Relaxed point defects in TiTaSbO6 (Cc)

Each is one defect in a periodic cell, named by the atoms that it adds and removes. Nearby atoms may have rearranged, and its site needn't be the most stable one. Unless it was free, the lattice is the bulk crystal's, which may come from another functional.

One interstitial Ta atom (O48Sb8Ta9Ti8, charge +5), loosely relaxed in r2SCAN:
73
Lattice="-8.1445 -2.4236 -5.4913 -8.461 -2.4236 5.5355 -8.3028 7.2708 0.0221" pbc="T T T"
O -11.827 0.223 -4.653
Ta -13.623 1.166 -4.526
Sb -16.476 3.424 -4.158
Ti -11.004 -1.363 -3.7
O -12.854 2.637 -3.498
O -9.359 -0.436 -3.233
O -17.646 2.019 -3.247
O -14.303 4.93 -3.195
O -14.295 0.128 -3.135
O -10.53 -2.699 -2.407
O -7.083 0.299 -2.294
O -15.428 2.756 -2.312
O -10.532 2.343 -2.136
O -20.188 2.069 -2.004
Ta -13.617 -1.285 -1.887
O -11.906 -0.314 -1.925
O -11.945 4.576 -1.925
Ta -5.392 1.211 -1.821
Ta -13.671 3.604 -1.811
Sb -8.374 -1.066 -1.462
Sb -16.648 1.346 -1.467
Sb -8.344 3.799 -1.442
Ti -11.149 1.18 -0.952
Ti -19.417 3.582 -1.02
Ti -11.093 6.081 -0.88
O -12.926 -2.795 -0.826
O -4.641 -0.304 -0.839
O -12.973 2.083 -0.743
O -9.416 0.381 -0.523
O -17.76 2.717 -0.493
O -9.468 5.154 -0.454
O -17.712 -2.042 -0.389
Ti -19.365 -1.105 -0.389
O -14.43 -0.323 -0.437
O -22.687 2.168 -0.443
O -6.044 2.192 -0.397
O -14.373 4.62 -0.413
O -10.469 -2.358 0.29
O -2.295 0.15 0.35
O -15.485 -2.88 0.459
O -7.228 -0.471 0.452
O -15.537 2.007 0.454
O -7.169 4.457 0.454
O -18.769 0.138 0.71
O -12.072 0.081 0.78
Ta -13.931 1.035 0.802
O -10.665 2.295 0.81
O -11.966 5.093 0.752
Ta -13.722 -3.837 0.889
Ta -5.507 -1.278 0.871
O -20.271 2.619 0.852
Sb -8.309 1.014 1.221
Sb -16.748 3.382 1.298
Sb -16.636 -1.464 1.431
Ta -11.208 -1.589 1.765
Ti -11.214 3.851 1.836
O -13.041 -2.242 1.929
O -4.741 0.231 1.901
Ti -19.524 1.216 2.034
O -12.911 2.393 2.054
O -9.785 -0.154 2.151
O -14.478 0.083 2.322
Ti -11.314 1.171 2.264
O -17.828 2.047 2.347
O -14.331 4.879 2.292
O -10.591 -2.711 3.136
O -7.276 0.297 3.154
O -15.538 2.707 3.205
O -12.06 -0.212 3.437
O -10.625 2.312 3.467
Ta -13.84 3.517 3.674
Sb -8.391 -0.986 4.226
O -13.057 2.127 4.816

One interstitial Ta atom (O48Sb8Ta9Ti8, charge +4, atomic moments summing to 0.9 μB), loosely relaxed in r2SCAN:
73
Lattice="-8.1445 -2.4236 -5.4913 -8.461 -2.4236 5.5355 -8.3028 7.2708 0.0221" pbc="T T T"
O -11.824 0.227 -4.655
Ta -13.61 1.157 -4.53
Sb -16.475 3.413 -4.157
Ti -11.01 -1.353 -3.698
O -12.86 2.643 -3.51
O -9.353 -0.44 -3.235
O -17.621 2.011 -3.248
O -14.297 4.943 -3.182
O -14.294 0.137 -3.131
O -10.535 -2.684 -2.391
O -7.077 0.304 -2.302
O -15.422 2.761 -2.311
O -10.526 2.319 -2.171
O -20.22 2.09 -1.972
Ta -13.612 -1.274 -1.877
O -11.905 -0.317 -1.925
O -11.939 4.559 -1.918
Ta -5.372 1.218 -1.818
Ta -13.664 3.6 -1.804
Sb -8.345 -1.07 -1.464
Sb -16.656 1.344 -1.48
Sb -8.34 3.803 -1.443
Ti -11.128 1.191 -0.954
Ti -19.426 3.593 -1.011
Ti -11.102 6.059 -0.854
O -12.936 -2.786 -0.816
O -4.643 -0.31 -0.84
O -12.979 2.069 -0.761
Ti -19.373 -1.108 -0.463
O -9.403 0.364 -0.531
O -17.762 2.72 -0.495
O -9.46 5.153 -0.456
O -17.714 -2.052 -0.394
O -14.441 -0.319 -0.436
O -22.693 2.172 -0.427
O -6.048 2.183 -0.391
O -14.378 4.603 -0.405
O -10.497 -2.361 0.33
O -7.205 -0.483 0.437
O -2.3 0.143 0.367
O -15.485 -2.875 0.46
O -15.542 2.01 0.464
O -7.165 4.449 0.451
O -18.801 0.133 0.681
O -10.647 2.312 0.712
O -12.085 0.082 0.771
Ta -13.932 1.044 0.81
O -11.975 5.083 0.773
Ta -13.719 -3.825 0.903
Ta -5.464 -1.304 0.883
O -20.278 2.618 0.858
Sb -8.282 0.992 1.218
Sb -16.76 3.382 1.294
Sb -16.648 -1.466 1.427
Ta -11.202 -1.554 1.811
O -13.041 -2.238 1.939
O -4.748 0.236 1.906
Ti -11.204 3.766 1.888
Ti -19.525 1.2 2.011
O -12.957 2.428 2.024
O -9.747 -0.159 2.153
Ti -11.305 1.212 2.192
O -14.48 0.086 2.328
O -17.829 2.037 2.337
O -14.367 4.896 2.308
O -10.607 -2.714 3.161
O -7.271 0.299 3.156
O -15.555 2.721 3.215
O -12.059 -0.219 3.46
O -10.6 2.349 3.477
Ta -13.849 3.535 3.678
Sb -8.385 -0.987 4.222
O -13.075 2.119 4.796

One interstitial Sb atom (O48Sb9Ta8Ti8, charge +5), loosely relaxed in r2SCAN:
73
Lattice="-8.1445 -2.4236 -5.4913 -8.461 -2.4236 5.5355 -8.3028 7.2708 0.0221" pbc="T T T"
O -11.813 0.272 -4.61
Ta -13.617 1.203 -4.51
Sb -16.465 3.48 -4.171
Ti -10.982 -1.319 -3.688
O -12.839 2.677 -3.471
O -9.342 -0.38 -3.208
O -17.633 2.086 -3.229
O -14.29 4.982 -3.163
O -14.288 0.17 -3.111
O -10.519 -2.626 -2.363
O -7.061 0.343 -2.268
O -15.412 2.808 -2.287
O -10.508 2.405 -2.11
O -20.174 2.135 -1.975
Ta -13.593 -1.254 -1.882
O -11.9 -0.265 -1.904
O -11.929 4.622 -1.903
Ta -5.368 1.245 -1.818
Ta -13.659 3.641 -1.802
Sb -16.641 1.396 -1.471
Sb -8.364 -1.022 -1.445
Sb -8.336 3.854 -1.442
Ti -11.12 1.222 -0.966
Ti -19.413 3.657 -0.971
Ti -11.069 6.152 -0.903
O -12.916 -2.741 -0.795
O -4.611 -0.26 -0.816
O -12.968 2.112 -0.72
O -9.397 0.428 -0.503
O -17.75 2.761 -0.483
O -17.695 -1.995 -0.35
O -14.425 -0.291 -0.42
O -22.681 2.224 -0.406
O -6.015 2.228 -0.379
O -14.342 4.651 -0.384
O -9.442 5.209 -0.436
Ti -19.35 -1.044 -0.333
O -10.445 -2.373 0.381
O -2.264 0.2 0.372
O -15.468 -2.834 0.48
O -7.201 -0.437 0.467
O -15.556 2.062 0.49
O -7.157 4.496 0.479
O -12.047 0.104 0.805
O -18.731 0.184 0.764
Ta -13.976 1.087 0.775
O -10.637 2.359 0.822
O -11.933 5.153 0.777
Ta -13.712 -3.756 0.937
Ta -5.479 -1.248 0.885
O -20.273 2.643 0.861
Sb -8.249 1.053 1.244
Sb -16.802 3.475 1.284
Sb -16.62 -1.417 1.444
Ti -11.193 -1.653 1.792
O -4.725 0.276 1.921
Ti -11.213 3.943 1.889
O -13.005 -2.219 1.977
Ti -19.527 1.292 2.044
O -12.889 2.432 2.073
O -9.744 -0.123 2.179
O -14.41 0.132 2.338
Sb -11.3 1.152 2.254
O -14.295 4.923 2.317
O -17.828 2.123 2.363
O -10.55 -2.666 3.152
O -7.256 0.332 3.165
O -15.513 2.754 3.244
O -12.017 -0.162 3.54
O -10.597 2.364 3.534
Ta -13.846 3.574 3.726
Sb -8.399 -0.941 4.236
O -13.036 2.181 4.85

One interstitial Sb atom (O48Sb9Ta8Ti8, charge +3), loosely relaxed in r2SCAN:
73
Lattice="-8.1445 -2.4236 -5.4913 -8.461 -2.4236 5.5355 -8.3028 7.2708 0.0221" pbc="T T T"
O -11.874 0.228 -4.666
Ta -13.552 1.165 -4.52
Sb -16.589 3.316 -4.245
Ti -11.055 -1.265 -3.716
O -12.898 2.705 -3.486
Ti -11.046 3.507 -3.526
O -9.473 -0.13 -3.417
O -17.667 2.061 -3.154
O -14.345 0.125 -3.119
O -14.179 5.127 -3.101
Sb -7.836 -1.307 -2.85
O -10.465 -2.513 -2.298
O -7.048 0.364 -2.217
O -10.503 2.27 -2.25
O -15.389 2.874 -2.249
O -15.431 -2.034 -2.051
O -11.891 4.572 -1.872
O -11.898 -0.204 -1.824
Ta -5.426 1.233 -1.785
O -20.213 2.204 -1.834
Ta -13.56 -1.101 -1.732
Ta -13.626 3.665 -1.705
Sb -8.293 3.732 -1.356
Sb -16.589 1.552 -1.348
Ti -19.364 3.717 -0.967
Ti -11.12 6.127 -0.905
O -12.965 -2.716 -0.769
O -4.618 -0.263 -0.758
Ti -11.044 1.291 -0.791
O -12.972 2.167 -0.716
O -17.722 -1.975 -0.554
O -9.442 5.169 -0.48
O -9.435 0.492 -0.375
O -6.072 2.243 -0.36
O -17.729 2.892 -0.407
O -14.391 4.751 -0.364
O -14.333 -0.195 -0.289
O -22.679 2.283 -0.346
Sb -8.824 -1.315 0.055
O -10.709 -2.141 0.431
O -2.222 0.169 0.449
O -15.47 2.08 0.538
O -10.624 2.7 0.454
O -7.203 4.382 0.481
O -18.84 0.031 0.589
O -15.652 -2.962 0.768
O -7.119 -0.184 0.751
Ta -13.527 -3.676 0.91
O -11.947 0.336 0.941
O -20.219 2.667 0.937
O -11.967 5.152 0.91
Ta -5.373 -1.223 0.978
Ta -13.693 1.168 1.021
Sb -17.102 -1.011 1.134
Sb -16.637 3.314 1.565
Sb -8.241 1.175 1.74
Ti -11.209 3.589 1.857
O -13.045 -2.093 1.971
Ti -11.268 -1.23 2.004
O -9.37 -0.563 2.029
O -4.703 0.305 2.024
O -13.047 2.758 2.017
O -17.777 1.906 2.354
O -14.467 5.027 2.391
O -14.407 0.265 2.484
O -10.697 -2.609 3.213
O -10.717 2.257 3.213
O -15.574 2.771 3.317
O -12.023 -0.279 3.611
Ta -13.786 3.705 3.723
Sb -8.36 -1.063 4.364
Ti -11.351 1.269 4.532
O -13.114 2.164 4.785

One interstitial Sb atom (O48Sb9Ta8Ti8, charge +4, atomic moments summing to 0.8 μB), loosely relaxed in r2SCAN:
73
Lattice="-8.1445 -2.4236 -5.4913 -8.461 -2.4236 5.5355 -8.3028 7.2708 0.0221" pbc="T T T"
O -11.866 0.237 -4.651
Ta -13.543 1.166 -4.519
Sb -16.599 3.309 -4.208
Ti -11.071 -1.283 -3.711
O -12.903 2.721 -3.488
Ti -11.049 3.524 -3.516
O -9.458 -0.175 -3.389
O -14.344 0.133 -3.119
O -17.674 2.058 -3.145
O -14.231 5.14 -3.085
Sb -7.818 -1.292 -2.86
O -10.462 -2.529 -2.305
O -10.497 2.268 -2.267
O -15.401 2.878 -2.259
O -7.037 0.342 -2.191
O -15.439 -2.034 -2.056
O -11.899 4.579 -1.878
O -11.903 -0.211 -1.829
Ta -5.428 1.243 -1.777
O -20.213 2.199 -1.836
Ta -13.569 -1.095 -1.734
Ta -13.624 3.657 -1.699
Sb -8.288 3.782 -1.35
Sb -16.584 1.532 -1.347
Ti -19.358 3.705 -0.97
Ti -11.123 6.148 -0.908
O -12.963 -2.712 -0.754
O -4.609 -0.254 -0.752
Ti -11.049 1.291 -0.809
O -12.973 2.16 -0.719
O -17.727 -1.97 -0.53
O -9.428 5.211 -0.453
O -9.44 0.473 -0.404
O -6.081 2.248 -0.35
O -17.722 2.883 -0.408
O -14.396 4.743 -0.368
O -14.341 -0.194 -0.292
O -22.673 2.273 -0.332
Sb -8.823 -1.312 0.042
O -10.657 -2.14 0.409
O -10.616 2.684 0.443
O -2.219 0.162 0.458
O -15.465 2.083 0.532
O -7.195 4.427 0.483
O -18.837 0.03 0.596
O -7.151 -0.229 0.725
O -15.65 -2.979 0.781
Ta -13.525 -3.671 0.901
O -11.95 0.324 0.936
O -20.219 2.675 0.933
O -11.969 5.136 0.903
Ta -5.364 -1.246 0.973
Ta -13.694 1.159 1.024
Sb -17.122 -1.01 1.169
Sb -16.628 3.328 1.532
Sb -8.235 1.168 1.741
Ti -11.211 3.568 1.846
O -13.029 -2.099 1.974
Ti -11.277 -1.219 2.017
O -9.372 -0.558 2.003
O -4.716 0.296 2.021
O -13.042 2.749 2.017
O -17.789 1.953 2.355
O -14.466 5.026 2.391
O -14.41 0.255 2.485
O -10.683 -2.602 3.208
O -10.701 2.25 3.208
O -15.588 2.805 3.288
O -12.018 -0.283 3.608
Ta -13.782 3.709 3.722
Sb -8.369 -1.056 4.375
Ti -11.347 1.276 4.531
O -13.115 2.159 4.779

One interstitial Sb atom (O48Sb9Ta8Ti8, charge +2, atomic moments summing to 0.7 μB), loosely relaxed in r2SCAN:
73
Lattice="-8.1445 -2.4236 -5.4913 -8.461 -2.4236 5.5355 -8.3028 7.2708 0.0221" pbc="T T T"
O -11.868 0.221 -4.659
Ta -13.551 1.16 -4.526
Sb -16.595 3.316 -4.282
Ti -11.061 -1.271 -3.704
O -12.909 2.709 -3.491
O -9.483 -0.122 -3.394
O -17.669 2.07 -3.156
O -14.326 0.146 -3.114
O -14.178 5.141 -3.084
Sb -7.899 -1.337 -2.778
O -10.471 -2.518 -2.284
O -7.046 0.363 -2.263
O -10.526 2.266 -2.245
O -15.397 2.893 -2.243
O -15.423 -2.014 -2.088
O -11.887 4.567 -1.88
O -11.894 -0.214 -1.824
Ta -5.423 1.218 -1.806
O -20.208 2.199 -1.827
Ta -13.571 -1.096 -1.734
Ta -13.619 3.665 -1.717
Sb -8.29 3.71 -1.358
Sb -16.591 1.567 -1.346
Ti -19.385 3.72 -0.934
Ti -11.119 6.132 -0.91
O -12.958 -2.708 -0.775
O -4.624 -0.272 -0.759
Ti -11.038 1.287 -0.794
O -12.969 2.167 -0.721
O -17.72 -1.977 -0.537
O -9.454 5.142 -0.509
O -6.06 2.238 -0.374
O -17.728 2.905 -0.397
O -14.386 4.742 -0.363
O -14.339 -0.179 -0.298
O -9.436 0.473 -0.311
O -22.665 2.259 -0.331
Sb -8.754 -1.366 -0.034
O -10.685 -2.122 0.43
O -2.224 0.152 0.463
O -15.467 2.101 0.542
O -10.623 2.693 0.465
O -7.204 4.354 0.476
O -18.834 0.025 0.594
O -15.584 -2.908 0.676
O -7.118 -0.19 0.724
Ta -13.582 -3.636 0.927
O -11.957 0.341 0.943
O -20.236 2.684 0.93
O -11.971 5.146 0.915
Ta -5.374 -1.23 0.979
Ta -13.696 1.178 1.022
Sb -17.089 -1.023 1.148
Sb -16.646 3.325 1.592
Sb -8.295 1.149 1.689
Ti -11.204 3.587 1.87
O -13.045 -2.083 1.972
Ti -11.228 -1.204 1.992
O -4.705 0.303 2.019
Ti -19.514 1.112 1.987
O -13.042 2.757 2.019
O -9.406 -0.511 2.139
O -17.771 1.869 2.349
O -14.468 5.02 2.394
O -14.412 0.264 2.475
O -10.707 -2.619 3.213
O -10.708 2.255 3.218
O -15.557 2.74 3.338
O -12.036 -0.27 3.627
Ta -13.785 3.701 3.738
Sb -8.343 -1.035 4.335
Ti -11.345 1.257 4.536
O -13.101 2.162 4.786

O in place of one Ti atom (O49Sb8Ta8Ti7, charge +2), loosely relaxed in r2SCAN:
72
Lattice="-8.1445 -2.4236 -5.4913 -8.461 -2.4236 5.5355 -8.3028 7.2708 0.0221" pbc="T T T"
O -11.855 0.252 -4.652
Ta -13.624 1.119 -4.585
Sb -16.556 3.374 -4.045
Ti -11.079 -1.297 -3.71
O -12.856 2.673 -3.547
O -14.382 4.856 -3.405
O -9.416 -0.379 -3.265
O -14.327 0.15 -3.145
O -17.735 2.021 -3.111
O -10.564 -2.499 -2.26
O -7.208 0.433 -2.317
O -10.531 2.387 -2.224
O -15.488 2.832 -2.243
O -20.353 2.252 -2.043
O -11.994 4.723 -1.974
O -11.946 -0.202 -1.925
Ta -5.255 1.277 -1.894
Ta -13.689 3.738 -1.907
Ta -13.638 -1.107 -1.788
Sb -8.386 -0.998 -1.509
Sb -8.485 3.749 -1.332
Sb -16.677 1.571 -1.174
Ti -19.505 3.589 -1.047
Ti -11.242 1.302 -0.874
O -13.05 2.247 -0.819
O -12.852 -2.585 -0.68
O -4.722 -0.275 -0.719
O -22.884 2.55 -0.745
O -14.422 4.8 -0.55
Ti -11.288 5.887 -0.576
O -17.686 -2.22 -0.513
O -9.516 0.381 -0.5
O -14.47 -0.126 -0.414
O -6.092 2.254 -0.437
O -17.906 2.907 -0.444
O -9.606 5.074 -0.353
O -7.235 -0.276 0.402
O -2.374 0.142 0.389
O -15.531 -2.855 0.49
O -18.872 0.084 0.53
O -10.538 2.569 0.492
O -7.231 4.469 0.512
O -15.599 2.338 0.607
O -12.074 0.499 0.734
O -20.322 2.627 0.734
O -12.106 5.064 0.829
Ta -13.638 -3.66 0.937
O -9.447 -2.287 0.855
Ta -5.622 -1.191 0.873
Ta -13.751 1.204 0.914
Sb -8.541 1.07 1.16
Sb -16.675 -1.425 1.435
O -10.213 -1.441 1.689
Ti -19.501 1.08 1.87
Ti -11.155 3.449 1.932
Sb -16.575 3.571 1.876
O -4.781 0.199 1.988
O -13.104 2.754 2.02
O -13.199 -2.311 2.104
O -14.88 4.786 2.076
O -9.382 -0.438 2.294
O -14.435 0.166 2.331
O -17.857 2.157 2.424
O -7.148 0.228 3.225
O -10.737 2.215 3.251
O -15.544 2.633 3.345
O -17.25 4.607 3.577
Ta -13.819 3.591 3.695
O -12.099 -0.225 3.766
Sb -8.176 -1.043 4.214
Ti -11.186 1.144 4.663
O -13.15 2.244 4.795

O in place of one Ti atom (O49Sb8Ta8Ti7, charge +4), loosely relaxed in r2SCAN:
72
Lattice="-8.1445 -2.4236 -5.4913 -8.461 -2.4236 5.5355 -8.3028 7.2708 0.0221" pbc="T T T"
Ta -13.582 1.065 -4.56
O -11.853 0.236 -4.472
Sb -16.443 3.417 -4.035
Ti -11.033 -1.336 -3.501
O -12.881 2.699 -3.498
O -14.347 4.812 -3.403
O -17.703 2.033 -3.159
O -14.331 0.122 -3.107
O -9.232 -0.732 -2.909
O -10.469 2.335 -2.31
O -15.445 2.768 -2.271
O -10.601 -2.642 -2.173
O -7.097 0.237 -2.175
O -11.935 -0.295 -1.852
Ta -5.173 1.27 -1.863
Ta -13.603 3.704 -1.918
O -11.983 4.716 -1.941
Ta -13.63 -1.179 -1.78
Sb -16.718 1.388 -1.444
Sb -8.349 3.877 -1.368
Sb -8.111 -1.013 -1.03
Ti -11.083 1.346 -0.965
Ti -19.512 3.455 -0.973
O -4.597 -0.278 -0.756
O -12.925 2.17 -0.767
O -14.718 4.996 -0.788
Ti -10.932 6.215 -0.839
O -12.887 -2.69 -0.738
O -22.775 2.382 -0.652
O -9.382 0.403 -0.442
O -6.062 2.228 -0.412
O -17.793 2.709 -0.389
O -9.581 5.077 -0.354
O -17.916 -2.032 -0.255
O -14.294 -0.236 -0.307
O -15.712 -2.977 0.411
O -8.963 -2.217 0.375
O -10.523 2.554 0.444
O -7.217 4.468 0.438
O -7.134 -0.214 0.524
O -2.369 0.101 0.542
O -18.974 0.239 0.511
O -15.412 2.172 0.503
O -12.098 4.995 0.733
O -20.318 2.72 0.796
Ta -13.75 -3.668 0.88
Ta -5.385 -1.242 0.851
O -11.774 0.33 0.911
Ta -13.788 1.189 0.957
Sb -8.448 1.158 1.291
Sb -16.578 3.475 1.367
O -11.013 -0.652 1.471
Sb -16.692 -1.655 1.667
Ti -11.187 3.534 1.789
Ti -19.504 1.215 1.864
O -14.765 4.712 1.909
O -13.339 -2.247 2.019
O -4.78 0.147 2.034
O -12.996 2.65 1.967
O -9.736 -0.047 2.321
O -17.905 2.344 2.317
O -14.426 0.208 2.394
O -7.373 0.26 3.234
O -15.67 2.825 3.158
O -10.712 2.383 3.278
O -12.227 4.657 3.418
Ta -13.893 3.631 3.64
O -9.575 -2.432 3.701
O -12.078 -0.185 3.847
Sb -8.721 -0.777 4.144
Ti -11.333 1.4 4.636
O -13.202 2.215 4.752

O in place of one Ti atom (O49Sb8Ta8Ti7, charge -2, atomic moments summing to 1.7 μB), loosely relaxed in r2SCAN:
72
Lattice="-8.1445 -2.4236 -5.4913 -8.461 -2.4236 5.5355 -8.3028 7.2708 0.0221" pbc="T T T"
O -11.799 0.282 -4.559
Ta -13.537 1.12 -4.572
Sb -16.519 3.398 -4.115
Ti -11.02 -1.279 -3.588
O -12.893 2.753 -3.572
O -9.329 -0.415 -3.199
O -17.666 2.039 -3.163
O -14.35 4.992 -3.165
O -14.23 0.237 -3.07
O -10.572 2.285 -2.298
O -15.434 2.825 -2.25
O -10.569 -2.627 -2.242
O -7.148 0.484 -2.235
O -11.887 -0.285 -1.856
Ta -5.193 1.287 -1.865
O -20.222 2.115 -1.891
O -11.923 4.647 -1.907
Ta -13.675 -1.188 -1.774
Ta -13.616 3.723 -1.822
Sb -8.246 -0.914 -1.373
Sb -16.603 1.457 -1.366
Sb -8.361 3.819 -1.346
Ti -19.503 3.525 -0.97
Ti -11.131 1.242 -0.88
Ti -11.079 6.187 -0.883
O -4.639 -0.27 -0.751
O -13.021 2.168 -0.842
O -12.901 -2.71 -0.736
O -17.744 -2.073 -0.453
O -9.422 0.43 -0.456
O -22.633 2.192 -0.351
O -6.037 2.224 -0.369
O -17.762 2.816 -0.419
O -14.357 4.678 -0.379
O -9.446 5.182 -0.393
O -14.379 -0.213 -0.338
O -10.378 -2.18 0.372
O -10.591 2.661 0.407
O -7.156 -0.358 0.476
O -18.915 0.2 0.471
O -2.316 0.152 0.534
O -15.516 2.055 0.485
O -7.185 4.45 0.498
O -15.43 -2.802 0.565
O -11.984 0.493 0.741
Ta -5.388 -1.252 0.946
Ta -13.672 1.176 0.94
O -20.222 2.756 0.873
O -11.995 5.102 0.918
Ta -13.725 -3.66 0.982
O -11.073 -1.635 1.236
Sb -16.631 -1.487 1.39
Sb -8.344 1.004 1.398
Sb -16.692 3.357 1.416
Ti -11.178 3.541 1.818
Ti -19.51 1.109 1.887
O -4.742 0.285 1.989
O -13.057 2.746 1.964
O -13.216 -2.248 2.109
O -9.433 -0.345 2.26
O -14.393 0.221 2.402
O -17.809 1.997 2.354
O -14.443 5.03 2.389
O -7.213 0.401 3.22
O -10.688 2.265 3.192
O -15.597 2.767 3.271
O -10.406 -2.551 3.456
Ta -13.86 3.628 3.714
O -12.065 -0.184 3.792
Sb -8.718 -1.1 3.921
Ti -11.218 1.306 4.607
O -13.122 2.146 4.738

O in place of one Ti atom (O49Sb8Ta8Ti7, charge -4), loosely relaxed in r2SCAN:
72
Lattice="-8.1445 -2.4236 -5.4913 -8.461 -2.4236 5.5355 -8.3028 7.2708 0.0221" pbc="T T T"
O -11.814 0.296 -4.553
Ta -13.535 1.126 -4.557
Sb -16.511 3.427 -4.084
Ti -11.027 -1.29 -3.562
O -12.892 2.75 -3.543
O -9.364 -0.378 -3.201
O -17.643 2.037 -3.168
O -14.254 0.27 -3.055
O -14.33 4.997 -3.149
O -10.534 -2.601 -2.298
O -10.595 2.295 -2.265
O -7.178 0.52 -2.218
O -15.437 2.838 -2.239
O -11.926 -0.28 -1.871
Ta -5.222 1.276 -1.866
O -11.918 4.654 -1.861
Ta -13.705 -1.213 -1.775
O -20.204 2.163 -1.821
Ta -13.612 3.726 -1.82
Sb -8.282 -0.945 -1.359
Sb -16.567 1.398 -1.383
Sb -8.288 3.871 -1.332
Ti -11.078 6.205 -0.871
O -13.085 -2.796 -0.824
O -4.656 -0.27 -0.752
Ti -11.148 1.233 -0.843
O -13.038 2.163 -0.831
Ti -19.344 3.804 -0.735
O -17.777 -2.099 -0.461
O -9.436 0.434 -0.486
O -6.05 2.231 -0.358
O -17.72 2.663 -0.401
O -14.355 4.663 -0.353
O -9.421 5.232 -0.394
O -14.339 -0.261 -0.3
O -22.688 2.15 -0.281
O -9.801 -2.307 0.299
O -11.195 -1.978 0.344
O -15.485 1.972 0.445
O -7.195 -0.38 0.484
O -18.896 0.171 0.517
O -2.328 0.185 0.504
O -10.631 2.678 0.459
O -7.194 4.469 0.526
O -15.473 -2.841 0.604
O -11.974 0.503 0.761
O -20.245 2.713 0.924
O -11.998 5.133 0.937
Ta -13.708 -3.641 0.969
Ta -5.41 -1.248 0.959
Ta -13.659 1.18 0.967
Sb -16.628 -1.494 1.399
Sb -8.392 1.004 1.399
Sb -16.667 3.348 1.365
Ti -19.487 1.117 1.911
Ti -11.188 3.587 1.881
O -4.765 0.311 1.96
O -13.062 2.758 1.988
O -13.231 -2.225 2.109
O -9.527 -0.319 2.238
O -14.405 0.23 2.417
O -17.796 2.023 2.364
O -14.44 5.076 2.426
O -7.277 0.454 3.18
O -10.687 2.283 3.232
O -15.528 2.757 3.302
O -10.45 -2.525 3.428
O -12.1 -0.167 3.813
Ta -13.756 3.723 3.766
Sb -8.826 -1.131 3.862
Ti -11.243 1.309 4.637
O -13.11 2.161 4.778

O in place of one Ti atom (O49Sb8Ta8Ti7, charge +1, atomic moments summing to 0.9 μB), loosely relaxed in r2SCAN:
72
Lattice="-8.1445 -2.4236 -5.4913 -8.461 -2.4236 5.5355 -8.3028 7.2708 0.0221" pbc="T T T"
O -11.834 0.262 -4.633
Ta -13.603 1.119 -4.598
Sb -16.542 3.361 -4.072
Ti -11.073 -1.288 -3.675
O -12.868 2.677 -3.542
O -14.365 4.894 -3.349
O -9.392 -0.391 -3.246
O -17.718 2.019 -3.156
O -14.33 0.156 -3.146
O -10.566 -2.522 -2.252
O -7.182 0.411 -2.299
O -15.474 2.818 -2.261
O -10.535 2.346 -2.241
O -20.271 2.194 -1.967
O -11.97 4.699 -1.958
O -11.952 -0.234 -1.93
Ta -5.213 1.267 -1.879
Ta -13.675 3.734 -1.891
Ta -13.666 -1.138 -1.814
Sb -8.35 -1.007 -1.494
Sb -8.422 3.788 -1.402
Sb -16.637 1.518 -1.21
Ti -19.482 3.584 -1.006
Ti -11.263 1.273 -0.885
O -4.662 -0.283 -0.757
O -13.028 2.231 -0.824
O -12.871 -2.623 -0.706
O -22.894 2.514 -0.658
O -9.496 0.396 -0.557
Ti -11.243 5.906 -0.57
O -17.675 -2.161 -0.47
O -14.407 4.761 -0.502
O -14.449 -0.184 -0.405
O -6.07 2.228 -0.42
O -17.835 2.912 -0.44
O -9.571 5.063 -0.38
O -7.266 -0.328 0.425
O -2.355 0.132 0.439
O -15.522 -2.84 0.547
O -18.865 0.103 0.521
O -15.54 2.124 0.519
O -10.525 2.521 0.508
O -7.207 4.472 0.481
O -12.069 0.454 0.682
O -10.039 -2.057 0.75
O -20.291 2.644 0.771
O -12.052 5.07 0.83
Ta -13.617 -3.663 0.946
Ta -5.598 -1.184 0.885
Ta -13.751 1.18 0.932
Sb -8.596 1.076 1.124
Sb -16.671 -1.409 1.471
Sb -16.654 3.524 1.643
O -10.537 -1.293 1.69
Ti -19.495 1.063 1.898
Ti -11.15 3.449 1.926
O -4.768 0.238 1.966
O -13.071 2.719 2.013
O -13.169 -2.282 2.087
O -9.568 -0.354 2.204
O -14.549 4.911 2.217
O -14.43 0.153 2.356
O -17.857 2.086 2.397
O -7.195 0.198 3.258
O -10.706 2.227 3.254
O -15.558 2.701 3.265
O -9.05 -2.536 3.646
Ta -13.838 3.628 3.675
O -12.08 -0.214 3.78
Sb -8.185 -1.048 4.317
Ti -11.176 1.189 4.675
O -13.147 2.229 4.78
